Relaxed structures from a DFT study of these cases:
- bis(ethylcyclopentadienyl)ruthenium adsorbed on a full inhibitor layer of pyridine (bound by pyridine + H* → C5H6N*; 1.4 per nm²) on amorphous TiO2 with 4.1 OH per nm²
- the reaction O-H* + Ru(EtCp)2 → O-Ru(EtCp)* + EtCpH (Ru(EtCp)2 = bis(ethylcyclopentadienyl)ruthenium) at a full inhibitor layer of pyridine (bound by pyridine + H* → C5H6N*; 1.4 per nm²) on amorphous TiO2 with 4.1 OH per nm²
- the reaction [C5H5N]H* + Ru(EtCp)2 → [C5H5N]Ru(EtCp)* + EtCpH (Ru(EtCp)2 = bis(ethylcyclopentadienyl)ruthenium) at a full inhibitor layer of pyridine (bound by pyridine + H* → C5H6N*; 1.4 per nm²) on amorphous TiO2 with 4.1 OH per nm²
- bis(ethylcyclopentadienyl)ruthenium adsorbed on a full inhibitor layer of pyridine (bound by pyridine + H* → C5H6N*; 1.4 per nm²), less one molecule per cell, on amorphous TiO2 with 4.1 OH per nm²
- the reaction O-H* + Ru(EtCp)2 → O-Ru(EtCp)* + EtCpH (Ru(EtCp)2 = bis(ethylcyclopentadienyl)ruthenium) at a full inhibitor layer of pyridine (bound by pyridine + H* → C5H6N*; 1.4 per nm²), less one molecule per cell, on amorphous TiO2 with 4.1 OH per nm²
- the reaction [C5H5N]H* + Ru(EtCp)2 → [C5H5N]Ru(EtCp)* + EtCpH (Ru(EtCp)2 = bis(ethylcyclopentadienyl)ruthenium) at a full inhibitor layer of pyridine (bound by pyridine + H* → C5H6N*; 1.4 per nm²), less one molecule per cell, on amorphous TiO2 with 4.1 OH per nm²

They can include metastable forms and reference structures, such as a clean host or a free molecule. Learned potentials proposed many of the starting structures, and made any amorphous part.

A slab (C19H29NO75RuTi36), relaxed in r2SCAN+rVV10 with the first 47 atoms held:
161
Lattice="13 0 0 -6.5 11.2583 0 0 0 30" pbc="T T F"
O 7.145 3.862 6
O -3.152 5.491 6.403
O 4.19 3.112 6.476
O 3.922 0.177 6.751
Ti 8.773 4.061 6.781
O -2.293 8.465 6.923
O 9.6 2.466 7.042
Ti 5.65 3.967 7.07
Ti -2.344 6.75 7.475
Ti 3.905 1.723 7.724
O 5.365 5.664 7.66
Ti -2.189 10.043 7.885
O -0.652 6.258 7.987
Ti 9.406 1.253 8.396
O 8.118 4.448 8.43
O 4.618 8.38 8.356
O 4.009 11.092 8.418
O 5.609 2.754 8.466
O 7.615 0.843 8.588
O 2.293 1.978 8.579
O -0.467 9.516 8.633
O -3.709 9.711 8.83
Ti 5.281 6.845 9.042
O 4.681 0.531 9.054
O -3.212 6.684 9.059
O 7.301 7.459 9.077
O 1.489 4.777 9.332
O 6.505 10.214 9.357
Ti 4.756 9.804 9.48
Ti 6.247 1.338 9.596
Ti 8.244 5.801 9.605
Ti 0.101 5.889 9.558
Ti -5.105 9.102 9.731
O 9.809 2.031 9.945
O 3.756 6.204 9.909
Ti 1.299 1.832 10.098
Ti 0.307 9.35 10.187
O 2.165 9.78 10.227
O -0.526 1.768 10.281
O 6.402 5.481 10.282
O 0.693 7.411 10.531
Ti 2.87 4.807 10.566
O -1.097 5.112 10.661
O 4.293 3.589 10.766
O 5.373 8.192 10.752
O -0.17 11.157 10.923
O 1.778 0.325 10.963
O 6.777 2.571 11.074
Ti 10.991 1.429 11.207
O 8.889 5.047 11.158
O 1.807 3.081 11.341
O -1.382 8.988 11.291
O 4.386 10.724 11.275
Ti 5.809 4.261 11.446
O -4.389 8.755 11.43
Ti -2.46 4.956 11.83
Ti 2.671 10.137 11.968
O 10.674 3.07 12.134
O 1.957 5.507 12.109
O 8.761 0.729 12.15
Ti 1.506 7.295 12.298
Ti -2.844 8.578 12.336
O 4.688 5.572 12.388
Ti 5.083 7.496 12.363
O 3.12 8.107 12.357
O 0.929 9.349 12.429
O -2.448 6.772 12.525
Ti -0.738 10.414 12.624
Ti 2.149 0.083 12.721
Ti 7.457 1.854 12.683
O -2.696 10.608 12.751
O 6.816 6.964 12.963
O 11.898 1.233 13.08
Ti 1.869 3.405 13.203
O 6.361 3.881 13.32
O 6.265 0.747 13.473
O 5.441 8.907 13.525
O 2.15 1.649 13.585
O -5.581 10.324 13.588
O -2.224 4.753 13.776
Ti -1.453 2.99 13.86
O 0.481 6.889 13.865
Ti 5.411 10.799 13.933
O 0.267 3.677 13.965
H 0.235 5.956 13.98
Ti 7.306 8.344 13.995
O -1.149 9.172 14
O 3.429 10.451 13.973
O 8.401 2.586 14.148
O -3.775 8.188 14.067
O 3.249 4.023 14.235
Ti 4.793 4.928 14.209
Ti -2.946 6.421 14.421
O 4.399 6.634 14.737
H 7.132 0.378 14.973
O 8.505 5.598 15.027
Ti 7.505 4.122 15.067
Ti -0.377 8.243 15.318
O 1.366 8.906 15.35
O 10.811 2.465 15.401
O -1.671 6.836 15.546
O 7.862 0.352 15.621
Ti 2.703 10.048 15.605
O 5.697 11.065 15.568
O 5.862 4.535 15.712
O 6.796 8.079 15.699
Ti 9.101 1.866 15.813
H -3.618 9.886 15.939
Ti 5.057 7.618 16.141
H -5.731 11.04 16.107
H 2.055 5.947 16.22
C -3.629 10.942 16.18
H -1.525 11.2 16.233
N 1.674 0.271 16.32
C 4.02 0.438 16.322
O 3.903 8.946 16.468
C 1.54 1.575 16.598
C 3.909 1.794 16.598
O 8.201 3.188 16.565
H 0.126 4.091 16.57
H 10.855 0.267 16.721
H 0.521 1.929 16.672
C 2.653 2.371 16.746
H 4.8 2.408 16.686
O 9.88 0.34 16.794
O -0.97 9.113 16.823
H 2.526 3.421 16.978
C 1.26 5.977 16.953
C 0.255 4.981 17.164
H 5.504 5.684 17.381
H -1.328 8.58 17.54
O 5.106 6.545 17.593
H -1.51 2.786 17.78
C 1.028 7.034 17.893
H -2.672 4.99 17.984
H 1.625 7.927 17.994
C -0.612 5.412 18.214
H 4.078 3.971 18.726
C -1.86 4.729 18.676
C -0.126 6.681 18.665
C -1.746 3.211 18.758
Ru 1.43 5.221 19.005
H 10.315 2.767 19.09
H -0.955 2.921 19.453
C 3.326 4.228 19.456
H -0.564 7.27 19.46
H 2.041 2.394 19.57
H -2.142 5.135 19.651
C 2.251 3.399 19.9
H 3.931 6.292 20.022
C 3.258 5.462 20.168
H 1.572 8.121 20.671
C 1.52 4.128 20.885
C 2.139 5.409 21.058
H 0.657 3.774 21.428
H 3.125 8.019 21.495
C 2.05 7.88 21.622
C 1.721 6.454 22.044
H 0.646 6.354 22.223
H 1.71 8.595 22.371
H 2.209 6.239 23.003

A slab (C19H29NO75RuTi36), relaxed in r2SCAN+rVV10 with the first 47 atoms held:
161
Lattice="13 0 0 -6.5 11.2583 0 0 0 30" pbc="T T F"
O 7.145 3.862 6
O -3.152 5.491 6.403
O 4.19 3.112 6.476
O 3.922 0.177 6.751
Ti 8.773 4.061 6.781
O -2.293 8.465 6.923
O 9.6 2.466 7.042
Ti 5.65 3.967 7.07
Ti -2.344 6.75 7.475
Ti 3.905 1.723 7.724
O 5.365 5.664 7.66
Ti -2.189 10.043 7.885
O -0.652 6.258 7.987
Ti 9.406 1.253 8.396
O 8.118 4.448 8.43
O 4.618 8.38 8.356
O 4.009 11.092 8.418
O 5.609 2.754 8.466
O 7.615 0.843 8.588
O 2.293 1.978 8.579
O -0.467 9.516 8.633
O -3.709 9.711 8.83
Ti 5.281 6.845 9.042
O 4.681 0.531 9.054
O -3.212 6.684 9.059
O 7.301 7.459 9.077
O 1.489 4.777 9.332
O 6.505 10.214 9.357
Ti 4.756 9.804 9.48
Ti 6.247 1.338 9.596
Ti 8.244 5.801 9.605
Ti 0.101 5.889 9.558
Ti -5.105 9.102 9.731
O 9.809 2.031 9.945
O 3.756 6.204 9.909
Ti 1.299 1.832 10.098
Ti 0.307 9.35 10.187
O 2.165 9.78 10.227
O -0.526 1.768 10.281
O 6.402 5.481 10.282
O 0.693 7.411 10.531
Ti 2.87 4.807 10.566
O -1.097 5.112 10.661
O 4.293 3.589 10.766
O 5.373 8.192 10.752
O -0.17 11.157 10.923
O 1.778 0.325 10.963
O 6.779 2.571 11.076
Ti 10.991 1.427 11.205
O 8.895 5.054 11.162
O 1.815 3.081 11.331
O -1.383 8.98 11.29
O 4.388 10.722 11.27
Ti 5.808 4.259 11.443
O -4.378 8.756 11.432
Ti -2.457 4.96 11.835
Ti 2.68 10.125 11.963
O 8.771 0.721 12.147
O 10.672 3.07 12.137
O 1.964 5.505 12.107
Ti 1.505 7.296 12.305
O 4.69 5.578 12.385
Ti 5.082 7.507 12.368
O 3.125 8.117 12.364
Ti -2.832 8.586 12.35
O 0.934 9.341 12.43
O -2.443 6.772 12.548
Ti -0.731 10.393 12.646
Ti 2.152 0.086 12.714
Ti 7.46 1.832 12.673
O -2.7 10.628 12.726
O 6.817 6.972 12.958
O 11.91 1.23 13.075
Ti 1.88 3.403 13.188
O 6.34 3.877 13.323
O 6.285 0.728 13.491
O 5.45 8.919 13.537
O 2.165 1.655 13.58
O -5.559 10.317 13.604
O -2.209 4.754 13.782
Ti -1.447 2.988 13.855
O 0.271 3.665 13.929
O 0.504 6.886 13.871
H 0.254 5.954 13.977
Ti 7.308 8.336 14.004
O -1.205 9.175 13.981
O 3.459 10.492 13.995
Ti 5.438 10.816 13.956
O 8.396 2.583 14.136
O -3.771 8.179 14.096
Ti 4.774 4.939 14.203
O 3.237 4.027 14.25
Ti -2.934 6.413 14.435
O 4.374 6.652 14.71
H 7.149 0.403 14.989
Ti 7.484 4.124 15.031
O 8.492 5.596 14.957
O 1.365 8.991 15.323
O 10.814 2.482 15.403
Ti -0.376 8.294 15.362
H -3.587 10.141 15.548
O -1.66 6.77 15.624
Ti 2.716 10.093 15.618
O 5.783 11.129 15.577
O 7.863 0.39 15.656
O 5.86 4.57 15.704
O 6.784 8.033 15.705
Ti 9.104 1.898 15.81
H 1.207 4.704 15.842
H 0.847 0.059 15.977
C -3.55 11.13 15.991
Ti 5.031 7.614 16.126
H -1.434 11.237 16.099
N 1.784 0.484 16.247
C 4.141 0.509 16.277
O 8.199 3.229 16.549
O 3.916 8.97 16.459
H 1.42 7.22 16.59
H 10.884 0.323 16.714
C 0.75 5.143 16.716
O 9.909 0.385 16.797
C 1.728 1.724 16.753
C 4.111 1.793 16.805
O -0.992 8.952 16.829
H 0.737 2.136 16.889
H 5.036 2.319 17.015
C 2.888 2.409 17.044
H -0.891 3.786 17.128
H 8.256 6.493 17.15
C 1.207 6.429 17.321
H -4.231 9.081 17.294
H 2.821 3.416 17.434
C -0.323 4.675 17.377
H 5.406 5.658 17.356
O 5.012 6.52 17.573
H 2.189 6.309 17.809
Ru -1.916 7.282 17.764
C 8.857 6.964 17.913
C -3.839 8.342 17.971
C 0.175 6.728 18.403
C -0.684 5.597 18.457
H 2.112 8.775 18.549
H 0.498 9.482 18.673
H -1.908 10.368 18.708
C -3.472 6.308 18.974
C -2.952 8.572 19.094
H 9.485 5.25 19.179
C 1.243 8.887 19.202
H -4.293 10.982 19.246
H -1.141 5.231 19.369
C -2.434 9.898 19.543
C 0.671 7.523 19.584
C -2.752 7.303 19.723
C -3.556 10.813 20.035
H 1.462 6.937 20.077
H 1.573 9.433 20.088
H 3.341 0.524 20.34
H -0.122 7.646 20.323
H -1.693 9.745 20.332
H -2.178 7.132 20.621
H -4.081 10.376 20.886

A slab (C12H19NO75RuTi36), relaxed in r2SCAN+rVV10 with the first 47 atoms held:
144
Lattice="13 0 0 -6.5 11.2583 0 0 0 30" pbc="T T F"
O 7.145 3.862 6
O -3.152 5.491 6.403
O 4.19 3.112 6.476
O 3.922 0.177 6.751
Ti 8.773 4.061 6.781
O -2.293 8.465 6.923
O 9.6 2.466 7.042
Ti 5.65 3.967 7.07
Ti -2.344 6.75 7.475
Ti 3.905 1.723 7.724
O 5.365 5.664 7.66
Ti -2.189 10.043 7.885
O -0.652 6.258 7.987
Ti 9.406 1.253 8.396
O 8.118 4.448 8.43
O 4.618 8.38 8.356
O 4.009 11.092 8.418
O 5.609 2.754 8.466
O 7.615 0.843 8.588
O 2.293 1.978 8.579
O -0.467 9.516 8.633
O -3.709 9.711 8.83
Ti 5.281 6.845 9.042
O 4.681 0.531 9.054
O -3.212 6.684 9.059
O 7.301 7.459 9.077
O 1.489 4.777 9.332
O 6.505 10.214 9.357
Ti 4.756 9.804 9.48
Ti 6.247 1.338 9.596
Ti 8.244 5.801 9.605
Ti 0.101 5.889 9.558
Ti -5.105 9.102 9.731
O 9.809 2.031 9.945
O 3.756 6.204 9.909
Ti 1.299 1.832 10.098
Ti 0.307 9.35 10.187
O 2.165 9.78 10.227
O -0.526 1.768 10.281
O 6.402 5.481 10.282
O 0.693 7.411 10.531
Ti 2.87 4.807 10.566
O -1.097 5.112 10.661
O 4.293 3.589 10.766
O 5.373 8.192 10.752
O -0.17 11.157 10.923
O 1.778 0.325 10.963
O 6.782 2.574 11.067
Ti 10.991 1.429 11.206
O 8.891 5.045 11.157
O 1.805 3.081 11.34
O -1.373 8.973 11.316
O 4.394 10.724 11.273
Ti 5.809 4.258 11.441
O -4.391 8.739 11.429
Ti -2.462 4.956 11.833
Ti 2.68 10.13 11.965
O 8.775 0.719 12.145
O 10.676 3.072 12.137
O 1.967 5.501 12.105
Ti 1.527 7.303 12.289
Ti -2.852 8.578 12.336
O 4.703 5.583 12.385
Ti 5.099 7.507 12.37
O 3.141 8.118 12.358
O 0.947 9.34 12.436
O -2.465 6.766 12.551
Ti 2.16 0.106 12.724
Ti 7.458 1.832 12.665
Ti -0.738 10.401 12.656
O -2.704 10.601 12.74
O 6.838 6.988 12.95
O 11.909 1.241 13.078
Ti 1.862 3.425 13.2
O 6.337 3.866 13.319
O 6.272 0.747 13.479
O 5.465 8.926 13.534
O 2.164 1.671 13.591
O -5.557 10.338 13.597
O -2.238 4.751 13.784
Ti -1.454 2.997 13.868
O 0.541 6.887 13.86
Ti 5.435 10.823 13.945
O 0.263 3.694 13.969
H 0.266 5.959 13.95
Ti 7.321 8.359 13.993
O 3.462 10.474 13.996
O 8.394 2.564 14.132
O -3.753 8.193 14.087
O -1.12 9.253 14.059
O 3.23 4.046 14.241
Ti 4.777 4.939 14.203
Ti -2.974 6.409 14.437
O 4.415 6.659 14.712
O 8.455 5.565 14.924
H 7.147 0.354 14.99
Ti 7.466 4.09 15.032
Ti -0.282 8.268 15.338
O 10.804 2.485 15.41
O 1.467 8.87 15.424
O -1.558 6.755 15.504
O 7.877 0.336 15.637
Ti 2.763 10.062 15.638
O 5.76 11.142 15.569
O 5.839 4.533 15.706
O 6.825 8.058 15.7
Ti 9.097 1.869 15.801
H 0.723 0.072 16.08
Ti 5.079 7.616 16.131
H -3.837 9.913 16.055
N 1.683 0.46 16.348
C -3.71 10.963 16.295
C 4.026 0.273 16.538
O 8.186 3.186 16.548
O 4.012 9.003 16.475
H -1.599 10.893 16.52
C 1.726 1.772 16.618
H 0.773 2.285 16.601
H 10.883 0.324 16.732
O 9.907 0.373 16.806
C 4.098 1.633 16.817
C 2.933 2.392 16.864
O -0.913 8.795 16.886
H 5.058 2.106 16.991
H 2.961 3.454 17.063
H 7.931 6.432 17.149
Ru -2.341 7.413 17.295
H 5.45 5.65 17.368
O 5.099 6.531 17.577
C 8.71 6.674 17.851
H 9.832 4.762 18.079
H -4.667 8.849 18.221
C -3.286 5.803 18.342
C -4.062 7.976 18.416
C -2.414 6.562 19.208
H 0.196 7.514 19.161
H -0.823 5.183 19.319
C -2.934 7.904 19.279
H -2.499 8.726 19.827
C -1.202 6.03 19.899
C -0.1 7.062 20.11
H 0.779 6.601 20.562
H -0.428 7.865 20.772
H -1.515 5.618 20.867

A slab (C5H11NO75Ti36), relaxed in r2SCAN+rVV10 with the first 47 atoms held:
128
Lattice="13 0 0 -6.5 11.2583 0 0 0 25" pbc="T T F"
O 7.145 3.862 6
O -3.152 5.491 6.403
O 4.19 3.112 6.476
O 3.922 0.177 6.751
Ti 8.773 4.061 6.781
O -2.293 8.465 6.923
O 9.6 2.466 7.042
Ti 5.65 3.967 7.069
Ti -2.344 6.75 7.476
Ti 3.905 1.723 7.724
O 5.365 5.664 7.66
Ti -2.189 10.043 7.885
O -0.652 6.258 7.987
Ti 9.406 1.253 8.396
O 8.118 4.448 8.43
O 4.618 8.38 8.356
O 4.009 11.092 8.418
O 5.609 2.754 8.466
O 7.615 0.843 8.588
O 2.293 1.978 8.579
O -0.467 9.516 8.633
O -3.709 9.711 8.83
Ti 5.281 6.845 9.042
O 4.681 0.531 9.054
O -3.212 6.684 9.059
O 7.301 7.459 9.077
O 1.489 4.777 9.332
O 6.505 10.214 9.357
Ti 4.756 9.804 9.48
Ti 6.247 1.338 9.596
Ti 8.244 5.801 9.605
Ti 0.101 5.889 9.558
Ti -5.105 9.102 9.731
O 9.809 2.031 9.945
O 3.756 6.204 9.909
Ti 1.299 1.832 10.098
Ti 0.307 9.35 10.187
O 2.165 9.78 10.227
O -0.526 1.768 10.281
O 6.402 5.481 10.282
O 0.693 7.411 10.531
Ti 2.87 4.807 10.566
O -1.097 5.112 10.661
O 4.293 3.589 10.766
O 5.373 8.192 10.752
O -0.17 11.157 10.923
O 1.778 0.325 10.963
O 6.781 2.57 11.067
Ti 10.991 1.431 11.208
O 8.895 5.051 11.159
O 1.804 3.08 11.344
O -1.378 8.987 11.3
O 4.388 10.726 11.274
Ti 5.811 4.258 11.441
O -4.391 8.749 11.431
Ti -2.456 4.955 11.834
Ti 2.674 10.136 11.967
O 8.764 0.726 12.149
O 10.675 3.07 12.143
O 1.957 5.508 12.109
Ti 1.516 7.298 12.295
Ti -2.85 8.578 12.336
O 4.695 5.574 12.378
Ti 5.093 7.497 12.368
O 3.128 8.114 12.353
O 0.933 9.353 12.439
O -2.442 6.773 12.532
Ti -0.741 10.418 12.624
Ti 2.15 0.088 12.724
Ti 7.456 1.85 12.676
O -2.7 10.606 12.745
O 6.828 6.97 12.959
O 11.898 1.23 13.082
Ti 1.869 3.406 13.207
O 6.366 3.881 13.312
O 6.26 0.752 13.469
O 5.457 8.914 13.526
O 2.16 1.652 13.591
O -5.572 10.33 13.602
O -2.203 4.759 13.781
Ti -1.453 2.988 13.874
O 0.507 6.919 13.872
Ti 5.416 10.803 13.938
O 0.27 3.665 13.981
H 0.232 5.993 13.972
Ti 7.314 8.344 14.001
O -1.148 9.207 14.024
O 3.431 10.44 13.979
O 8.4 2.576 14.139
O -3.762 8.187 14.072
O 3.256 4.022 14.227
Ti 4.796 4.933 14.198
Ti -2.926 6.425 14.429
O 4.411 6.648 14.7
H 7.123 0.351 14.972
O 8.53 5.585 15.012
Ti 7.509 4.121 15.056
Ti -0.38 8.269 15.331
O 10.794 2.461 15.406
O -1.625 6.843 15.542
O 1.392 8.834 15.466
O 7.852 0.319 15.62
Ti 2.719 10.021 15.616
O 5.711 11.1 15.569
O 5.872 4.556 15.697
O 6.808 8.037 15.697
Ti 9.087 1.849 15.802
H -3.807 10.054 16.009
H 0.656 0.056 16.131
Ti 5.068 7.592 16.135
C -3.752 11.108 16.255
H -1.636 11.226 16.321
N 1.589 0.508 16.382
C 3.942 0.523 16.425
O 3.968 8.968 16.446
O 8.177 3.164 16.551
H 10.845 0.26 16.73
C 1.534 1.814 16.677
C 3.915 1.876 16.738
H 0.541 2.243 16.721
O 9.869 0.322 16.791
H 4.839 2.43 16.861
C 2.695 2.529 16.877
O -0.886 9.136 16.871
H 2.644 3.584 17.105
H 5.483 5.669 17.429
H -0.243 9.505 17.481
O 5.043 6.519 17.585

A slab (C19H29NO75RuTi36), relaxed in r2SCAN+rVV10 with the first 47 atoms held:
161
Lattice="13 0 0 -6.5 11.2583 0 0 0 30" pbc="T T F"
O 7.145 3.862 6
O -3.152 5.491 6.403
O 4.19 3.112 6.476
O 3.922 0.177 6.751
Ti 8.773 4.061 6.781
O -2.293 8.465 6.923
O 9.6 2.466 7.042
Ti 5.65 3.967 7.07
Ti -2.344 6.75 7.475
Ti 3.905 1.723 7.724
O 5.365 5.664 7.66
Ti -2.189 10.043 7.885
O -0.652 6.258 7.987
Ti 9.406 1.253 8.396
O 8.118 4.448 8.43
O 4.618 8.38 8.356
O 4.009 11.092 8.418
O 5.609 2.754 8.466
O 7.615 0.843 8.588
O 2.293 1.978 8.579
O -0.467 9.516 8.633
O -3.709 9.711 8.83
Ti 5.281 6.845 9.042
O 4.681 0.531 9.054
O -3.212 6.684 9.059
O 7.301 7.459 9.077
O 1.489 4.777 9.332
O 6.505 10.214 9.357
Ti 4.756 9.804 9.48
Ti 6.247 1.338 9.596
Ti 8.244 5.801 9.605
Ti 0.101 5.889 9.558
Ti -5.105 9.102 9.731
O 9.809 2.031 9.945
O 3.756 6.204 9.909
Ti 1.299 1.832 10.098
Ti 0.307 9.35 10.187
O 2.165 9.78 10.227
O -0.526 1.768 10.281
O 6.402 5.481 10.282
O 0.693 7.411 10.531
Ti 2.87 4.807 10.566
O -1.097 5.112 10.661
O 4.293 3.589 10.766
O 5.373 8.192 10.752
O -0.17 11.157 10.923
O 1.778 0.325 10.963
O 6.779 2.568 11.068
Ti 10.991 1.435 11.213
O 8.898 5.06 11.162
O 1.812 3.073 11.349
O -1.39 8.995 11.278
O 4.389 10.725 11.28
Ti 5.813 4.256 11.44
O -4.376 8.775 11.433
Ti -2.451 4.962 11.838
Ti 2.67 10.134 11.968
O 8.763 0.732 12.145
O 10.672 3.081 12.147
O 1.96 5.509 12.106
Ti 1.506 7.289 12.3
O 3.118 8.107 12.342
Ti -2.832 8.582 12.348
O 4.691 5.557 12.391
Ti 5.073 7.488 12.356
O 0.927 9.359 12.434
O -2.425 6.777 12.537
Ti -0.742 10.423 12.612
Ti 2.119 0.033 12.72
Ti 7.46 1.852 12.678
O -2.7 10.623 12.756
O 6.82 6.946 12.922
O 11.88 1.239 13.076
Ti 1.866 3.354 13.212
O 6.376 3.863 13.315
O 6.271 0.744 13.48
O 2.09 1.594 13.598
O 5.42 8.855 13.562
O -5.603 10.271 13.592
O -2.182 4.772 13.788
Ti -1.442 2.988 13.874
O 0.507 6.919 13.881
O -1.179 9.143 13.947
Ti 5.409 10.786 13.912
O 0.273 3.674 13.969
H 0.261 5.986 13.996
Ti 7.292 8.287 14.001
O 3.396 10.416 13.961
O 8.414 2.573 14.14
O -3.781 8.156 14.072
O 3.29 3.916 14.21
Ti 4.782 4.901 14.199
Ti -2.904 6.435 14.438
O 4.292 6.579 14.726
H 7.146 0.345 14.976
H 4.049 1.499 14.983
Ti 7.524 4.135 15.043
O 8.561 5.584 15.017
Ti -0.421 8.306 15.33
O 10.802 2.495 15.424
O 1.354 8.879 15.463
O 5.612 11.123 15.522
O 7.863 0.325 15.639
O -1.63 6.879 15.597
Ti 2.722 10.021 15.61
O 5.901 4.6 15.687
O 6.753 7.862 15.663
Ti 9.111 1.858 15.799
H 2.023 0.679 16.148
C 4.07 1.354 16.054
Ti 5.005 7.521 16.125
H 6.102 2.005 16.349
O 3.956 8.94 16.45
H 7.147 10.114 16.517
H 10.878 0.262 16.611
O 8.177 3.162 16.553
C 2.934 0.893 16.694
O 9.904 0.332 16.79
C 5.199 1.632 16.806
O -0.959 9.276 16.806
H -0.421 10.042 17.038
H -3.314 9.627 17.404
H -0.636 2.102 17.52
H 5.418 5.647 17.462
C -5.515 9.876 17.511
O 5.005 6.508 17.632
H -4.232 8.149 17.628
C -4.207 9.222 17.875
N 2.895 0.695 18.025
C 5.16 1.434 18.178
C -0.266 1.905 18.516
H 5.498 9.675 18.511
H 1.632 3.06 18.602
C 6.576 9.658 18.572
C 3.994 0.963 18.749
H 6.022 1.644 18.799
Ru 1.083 0.231 19.021
H -2.204 7.632 19.023
C 0.917 2.425 19.107
H 11.2 0.53 19.373
C -4.276 9.429 19.377
C 12.122 1.075 19.505
H 3.911 0.789 19.813
C 7.368 9.426 19.751
C -2.569 7.739 20.045
H -2.31 9.862 20.065
H -3.341 6.987 20.215
C -3.118 9.153 20.274
C 1.061 1.949 20.453
C -0.064 1.095 20.681
H -1.738 7.539 20.723
H 6.987 9.277 20.752
H 2.972 2.744 20.888
H -3.411 9.288 21.319
C 2.097 2.386 21.438
H -0.275 0.563 21.596
H 2.865 0.416 21.905
H 1.719 3.258 21.986
C 2.505 1.304 22.43
H 1.663 0.997 23.053
H 3.294 1.659 23.094

A slab (C12H19NO75RuTi36), relaxed in r2SCAN+rVV10 with the first 47 atoms held:
144
Lattice="13 0 0 -6.5 11.2583 0 0 0 30" pbc="T T F"
O 7.145 3.862 6
O -3.152 5.491 6.403
O 4.19 3.112 6.476
O 3.922 0.177 6.751
Ti 8.773 4.061 6.781
O -2.293 8.465 6.923
O 9.6 2.466 7.042
Ti 5.65 3.967 7.07
Ti -2.344 6.75 7.475
Ti 3.905 1.723 7.724
O 5.365 5.664 7.66
Ti -2.189 10.043 7.885
O -0.652 6.258 7.987
Ti 9.406 1.253 8.396
O 8.118 4.448 8.43
O 4.618 8.38 8.356
O 4.009 11.092 8.418
O 5.609 2.754 8.466
O 7.615 0.843 8.588
O 2.293 1.978 8.579
O -0.467 9.516 8.633
O -3.709 9.711 8.83
Ti 5.281 6.845 9.042
O 4.681 0.531 9.054
O -3.212 6.684 9.059
O 7.301 7.459 9.077
O 1.489 4.777 9.332
O 6.505 10.214 9.357
Ti 4.756 9.804 9.48
Ti 6.247 1.338 9.596
Ti 8.244 5.801 9.605
Ti 0.101 5.889 9.558
Ti -5.105 9.102 9.731
O 9.809 2.031 9.945
O 3.756 6.204 9.909
Ti 1.299 1.832 10.098
Ti 0.307 9.35 10.187
O 2.165 9.78 10.227
O -0.526 1.768 10.281
O 6.402 5.481 10.282
O 0.693 7.411 10.531
Ti 2.87 4.807 10.566
O -1.097 5.112 10.661
O 4.293 3.589 10.766
O 5.373 8.192 10.752
O -0.17 11.157 10.923
O 1.778 0.325 10.963
O 6.775 2.567 11.076
Ti 10.993 1.427 11.208
O 8.894 5.029 11.152
O 1.8 3.092 11.332
O -1.389 8.977 11.262
O 4.377 10.728 11.27
Ti 5.81 4.26 11.444
O -4.382 8.762 11.435
Ti -2.463 4.944 11.832
Ti 2.673 10.132 11.963
O 8.756 0.727 12.147
O 10.695 3.059 12.14
O 1.954 5.51 12.104
Ti 1.503 7.301 12.296
Ti -2.821 8.574 12.335
O 4.7 5.579 12.379
Ti 5.098 7.497 12.367
O 3.116 8.111 12.366
O 0.916 9.347 12.422
O -2.459 6.754 12.532
Ti -0.75 10.427 12.608
Ti 2.157 0.117 12.725
Ti 7.458 1.847 12.682
O -2.689 10.638 12.707
O 6.841 7.018 12.944
O 11.878 1.213 13.131
Ti 1.857 3.45 13.198
O 6.367 3.894 13.319
O 6.268 0.736 13.476
O 5.442 8.959 13.474
O 2.164 1.697 13.555
O -5.595 10.373 13.58
O -2.295 4.723 13.793
Ti -1.464 2.976 13.885
O 0.239 3.702 13.945
H 0.219 5.935 13.944
O 0.483 6.867 13.864
O -1.24 9.125 13.927
Ti 7.335 8.417 13.952
O 3.404 10.456 13.977
Ti 5.39 10.776 13.985
O -3.781 8.178 14.065
O 8.39 2.563 14.161
O 3.226 4.107 14.225
Ti 4.806 4.956 14.207
Ti -2.992 6.4 14.419
O 4.59 6.696 14.706
H 7.095 0.388 14.986
O 8.448 5.609 15.044
Ti 7.492 4.1 15.08
Ti -0.444 8.222 15.254
O 1.263 8.926 15.271
O 10.807 2.405 15.422
O -1.692 6.809 15.531
Ti 2.632 10.026 15.58
O 7.803 0.342 15.658
O 5.837 4.459 15.717
O 6.826 8.253 15.7
O 5.637 10.82 15.678
Ti 9.088 1.841 15.823
H 5.046 0.044 15.946
C 4.044 0.397 16.14
H -3.294 9.67 16.098
Ti 5.056 7.693 16.206
C -3.486 10.728 16.211
C 3.772 1.738 16.348
H 4.562 2.479 16.327
O 3.667 8.81 16.446
N -4.753 11.09 16.452
C 1.472 1.145 16.588
C 2.453 2.116 16.567
O 8.214 3.175 16.574
H 10.802 0.198 16.748
H 0.428 1.395 16.732
H 2.179 3.154 16.701
O 9.828 0.287 16.81
O -0.887 9.037 16.846
H 5.389 5.554 17.129
H -0.285 9.68 17.231
Ru 6.723 9.795 17.233
O 5.078 6.416 17.475
H -3.668 7.706 17.547
H -2.254 7.663 18.589
C -3.335 7.779 18.585
H -3.17 9.928 18.72
H 6.925 7.366 18.764
H 4.531 8.578 18.829
C 6.771 8.425 18.895
C 5.491 9.066 18.871
C 5.722 10.475 19.004
H 4.962 11.243 19.016
H -3.778 6.947 19.136
C -5.203 9.399 19.057
C -5.875 10.678 19.13
H 1.114 0.379 19.224
C -3.741 9.12 19.186
H -3.479 9.144 20.251
